Relaxed structures: R-3m CdCl2(0001) on P42/mmc PtS(101)

7 cells of CdCl2(0001) on 4 of PtS(101), with [10-10] along [010]; the film is strained by +4.8% and +4.5% in the plane and −4.8% along its normal. The learned potential PET-MAD placed the film on the substrate, for up to three pairs of terminations. DFT then relaxed up to 6 Å on each side of the interface, with the rest of the substrate held and the rest of the film rigid, and the same atoms of each slab alone.

The interface (28 Cd, 56 Cl, 64 Pt and 64 S atoms), relaxed in r2SCAN+rVV10:
212
Lattice="-6.9529 0 0 -3.4764 -14.0792 0 0 0 57.6" pbc="T T F"
S -6.953 -10.632 6.553
S -3.477 -10.632 6.553
S -6.953 -3.592 6.553
S -3.477 -3.592 6.553
Pt -8.692 -11.939 7.344
Pt -5.215 -11.939 7.344
Pt -5.215 -4.899 7.344
Pt -1.739 -4.899 7.344
Pt -6.95 -8.526 7.36
Pt -3.474 -8.526 7.36
Pt -6.95 -1.486 7.36
Pt -3.474 -1.486 7.36
S -6.952 -13.318 8.008
S -3.476 -13.318 8.008
S -6.952 -6.278 8.008
S -3.476 -6.278 8.008
S -6.951 -8.957 9.564
S -3.475 -8.957 9.564
S -6.951 -1.918 9.564
S -3.475 -1.918 9.564
Pt -6.953 -13.809 10.282
Pt -3.476 -13.809 10.282
Pt -8.689 -10.298 10.278
Pt -5.213 -10.298 10.278
Pt -6.953 -6.769 10.282
Pt -3.476 -6.769 10.282
Pt -5.213 -3.258 10.278
Pt -1.736 -3.258 10.278
S -6.951 -11.628 11.04
S -3.475 -11.628 11.04
S -6.951 -4.588 11.04
S -3.475 -4.588 11.04
S -6.953 -7.253 12.545
S -3.476 -7.253 12.545
S -6.953 -0.214 12.545
S -3.476 -0.214 12.545
Pt -6.953 -12.104 13.301
Pt -3.476 -12.104 13.301
Pt -8.691 -8.584 13.301
Pt -5.215 -8.584 13.301
Pt -6.953 -5.064 13.301
Pt -3.476 -5.064 13.301
Pt -5.215 -1.545 13.301
Pt -1.738 -1.545 13.301
S -6.953 -9.915 14.057
S -3.476 -9.915 14.057
S -6.953 -2.875 14.057
S -3.476 -2.875 14.057
S -6.953 -12.576 15.568
S -3.476 -12.576 15.568
S -6.953 -5.537 15.568
S -3.476 -5.537 15.568
Pt -8.691 -13.907 16.324
Pt -5.215 -13.907 16.324
Pt -6.953 -10.387 16.324
Pt -3.476 -10.387 16.324
Pt -5.215 -6.867 16.324
Pt -1.738 -6.867 16.324
Pt -6.953 -3.348 16.324
Pt -3.476 -3.348 16.324
S -6.953 -8.198 17.079
S -3.476 -8.198 17.079
S -6.953 -1.158 17.079
S -3.476 -1.158 17.079
S -6.953 -10.859 18.591
S -3.476 -10.859 18.591
S -6.953 -3.82 18.591
S -3.476 -3.82 18.591
Pt -8.691 -12.19 19.347
Pt -5.215 -12.19 19.347
Pt -6.953 -8.67 19.347
Pt -3.476 -8.67 19.347
Pt -5.215 -5.151 19.347
Pt -1.738 -5.151 19.347
Pt -6.953 -1.631 19.347
Pt -3.476 -1.631 19.347
S -6.953 -13.521 20.102
S -3.476 -13.521 20.102
S -6.953 -6.481 20.102
S -3.476 -6.481 20.102
S -6.953 -9.143 21.614
S -3.476 -9.143 21.614
S -6.953 -2.103 21.614
S -3.476 -2.103 21.614
Pt -6.953 -13.993 22.37
Pt -3.476 -13.993 22.37
Pt -8.691 -10.473 22.37
Pt -5.215 -10.473 22.37
Pt -6.953 -6.953 22.37
Pt -3.476 -6.953 22.37
Pt -5.215 -3.434 22.37
Pt -1.738 -3.434 22.37
S -6.953 -11.804 23.125
S -3.476 -11.804 23.125
S -6.953 -4.764 23.125
S -3.476 -4.764 23.125
S -7.003 -7.424 24.642
S -3.527 -7.419 24.649
S -6.917 -0.387 24.646
S -3.439 -0.386 24.65
Pt -6.962 -12.267 25.4
Pt -3.458 -12.266 25.392
Pt -6.983 -5.233 25.382
Pt -3.503 -5.225 25.393
Pt -5.17 -1.712 25.447
Pt -8.747 -8.736 25.463
Pt -5.27 -8.728 25.48
Pt -1.696 -1.704 25.467
S -7.004 -10.086 26.145
S -3.531 -10.089 26.201
S -6.91 -3.066 26.186
S -3.44 -3.06 26.206
S -3.42 -12.785 27.624
S -7.053 -5.765 27.611
S -3.595 -5.749 27.63
S -6.923 -12.767 27.658
Pt -5.323 -7.165 28.203
Pt -1.698 -0.075 28.219
Pt -7.043 -10.535 28.333
Pt -1.849 -7.122 28.255
Pt -5.172 -0.1 28.276
Pt -3.346 -10.574 28.392
Pt -6.993 -3.587 28.387
Pt -3.603 -3.552 28.414
S -7.068 -8.417 29.051
S -3.579 -8.41 29.083
S -6.95 -1.408 29.055
S -3.398 -1.385 29.11
Cl -7.566 -4.205 30.636
Cl -9.491 -11.266 30.696
Cl -3.961 -4.088 30.727
Cd -9.476 -13.84 30.883
Cd -2.337 -2.23 31.458
Cl -5.005 -13.832 31.651
Cl -5.838 -10.332 31.692
Cl -5.602 -6.704 31.901
Cl -2.259 -8.139 32.02
Cd -3.489 -10.262 33.015
Cd -6.611 -4.563 33.047
Cl -4.694 -0.134 32.979
Cd -6.519 -12.313 33.247
Cd -6.929 -8.431 33.273
Cd -3.48 -6.47 33.557
Cl -1.184 -2.665 33.673
Cl -4.43 -4.281 34.258
Cl -8.098 -10.527 34.352
Cl -4.395 -12.099 34.521
Cl -7.993 -6.276 34.531
Cl -4.648 -8.498 34.664
Cl -6.844 -12.348 37.27
Cl -3.368 -10.337 37.27
Cl -6.844 -8.326 37.27
Cl -3.368 -6.315 37.27
Cl -6.844 -4.303 37.27
Cl -3.368 -2.292 37.27
Cl -6.844 -0.281 37.27
Cd -4.528 -12.349 38.618
Cd -8.005 -10.337 38.618
Cd -4.528 -8.326 38.618
Cd -8.005 -6.315 38.618
Cd -4.528 -4.303 38.618
Cd -1.052 -2.292 38.618
Cd -4.528 -0.281 38.618
Cl -9.165 -12.348 39.965
Cl -5.688 -10.337 39.965
Cl -2.212 -8.326 39.965
Cl -5.688 -6.314 39.965
Cl -2.212 -4.303 39.965
Cl -5.688 -2.292 39.965
Cl -2.212 -0.28 39.965
Cl -4.527 -12.348 42.784
Cl -8.003 -10.337 42.784
Cl -4.527 -8.326 42.784
Cl -8.003 -6.315 42.784
Cl -4.527 -4.303 42.784
Cl -1.05 -2.292 42.784
Cl -4.527 -0.281 42.784
Cd -9.163 -12.349 44.132
Cd -5.687 -10.337 44.132
Cd -2.211 -8.326 44.132
Cd -5.687 -6.315 44.132
Cd -2.211 -4.303 44.132
Cd -5.687 -2.292 44.132
Cd -2.21 -0.281 44.132
Cl -6.847 -12.348 45.478
Cl -3.37 -10.337 45.478
Cl -6.847 -8.326 45.478
Cl -3.37 -6.314 45.478
Cl -6.847 -4.303 45.478
Cl -3.37 -2.292 45.478
Cl -6.847 -0.28 45.478
Cl -9.169 -12.348 48.365
Cl -5.693 -10.336 48.365
Cl -2.217 -8.325 48.365
Cl -5.693 -6.314 48.365
Cl -2.217 -4.302 48.365
Cl -5.693 -2.291 48.365
Cl -2.216 -0.28 48.365
Cd -6.853 -12.348 49.708
Cd -3.377 -10.337 49.708
Cd -6.853 -8.325 49.708
Cd -3.377 -6.314 49.708
Cd -6.853 -4.303 49.708
Cd -3.377 -2.292 49.708
Cd -6.853 -0.28 49.708
Cl -4.539 -12.349 51.06
Cl -8.015 -10.338 51.06
Cl -4.539 -8.326 51.06
Cl -8.015 -6.315 51.06
Cl -4.539 -4.304 51.06
Cl -1.062 -2.293 51.06
Cl -4.539 -0.281 51.06

The strained slab of R-3m CdCl2(0001) alone (28 Cd and 56 Cl atoms), relaxed in r2SCAN+rVV10:
84
Lattice="-6.9529 0 0 -3.4764 -14.0792 0 0 0 33.6" pbc="T T F"
Cl -9.154 -12.335 7.114
Cl -5.677 -10.324 7.114
Cl -2.201 -8.313 7.114
Cl -5.677 -6.302 7.114
Cl -2.201 -4.29 7.114
Cl -5.677 -2.279 7.114
Cl -2.201 -0.268 7.114
Cd -6.835 -12.335 8.467
Cd -3.359 -10.324 8.467
Cd -6.835 -8.313 8.467
Cd -3.359 -6.301 8.467
Cd -6.835 -4.29 8.467
Cd -3.359 -2.279 8.467
Cd -6.835 -0.267 8.467
Cl -4.519 -12.337 9.81
Cl -7.996 -10.326 9.81
Cl -4.519 -8.314 9.81
Cl -7.996 -6.303 9.81
Cl -4.519 -4.292 9.81
Cl -1.043 -2.28 9.81
Cl -4.519 -0.269 9.81
Cl -6.84 -12.339 12.696
Cl -3.363 -10.328 12.696
Cl -6.84 -8.316 12.696
Cl -3.363 -6.305 12.696
Cl -6.84 -4.294 12.696
Cl -3.363 -2.282 12.696
Cl -6.84 -0.271 12.696
Cd -4.524 -12.339 14.044
Cd -8 -10.328 14.044
Cd -4.524 -8.316 14.044
Cd -8 -6.305 14.044
Cd -4.524 -4.294 14.044
Cd -1.047 -2.283 14.044
Cd -4.524 -0.271 14.044
Cl -9.16 -12.339 15.391
Cl -5.684 -10.327 15.391
Cl -2.207 -8.316 15.391
Cl -5.684 -6.305 15.391
Cl -2.207 -4.293 15.391
Cl -5.684 -2.282 15.391
Cl -2.207 -0.271 15.391
Cl -4.522 -12.339 18.21
Cl -7.999 -10.328 18.21
Cl -4.522 -8.316 18.21
Cl -7.999 -6.305 18.21
Cl -4.522 -4.294 18.21
Cl -1.046 -2.282 18.21
Cl -4.522 -0.271 18.21
Cd -9.159 -12.339 19.558
Cd -5.682 -10.328 19.558
Cd -2.206 -8.316 19.558
Cd -5.682 -6.305 19.558
Cd -2.206 -4.294 19.558
Cd -5.682 -2.283 19.558
Cd -2.206 -0.271 19.558
Cl -6.842 -12.339 20.904
Cl -3.366 -10.327 20.904
Cl -6.842 -8.316 20.904
Cl -3.366 -6.305 20.904
Cl -6.842 -4.293 20.904
Cl -3.366 -2.282 20.904
Cl -6.842 -0.271 20.904
Cl -9.165 -12.338 23.791
Cl -5.688 -10.327 23.791
Cl -2.212 -8.316 23.791
Cl -5.688 -6.304 23.791
Cl -2.212 -4.293 23.791
Cl -5.688 -2.281 23.791
Cl -2.212 -0.27 23.791
Cd -6.849 -12.338 25.134
Cd -3.372 -10.327 25.134
Cd -6.849 -8.316 25.134
Cd -3.372 -6.304 25.134
Cd -6.849 -4.293 25.134
Cd -3.372 -2.282 25.134
Cd -6.849 -0.271 25.134
Cl -4.534 -12.339 26.486
Cl -8.011 -10.328 26.486
Cl -4.534 -8.317 26.486
Cl -8.011 -6.306 26.486
Cl -4.534 -4.294 26.486
Cl -1.058 -2.283 26.486
Cl -4.534 -0.272 26.486
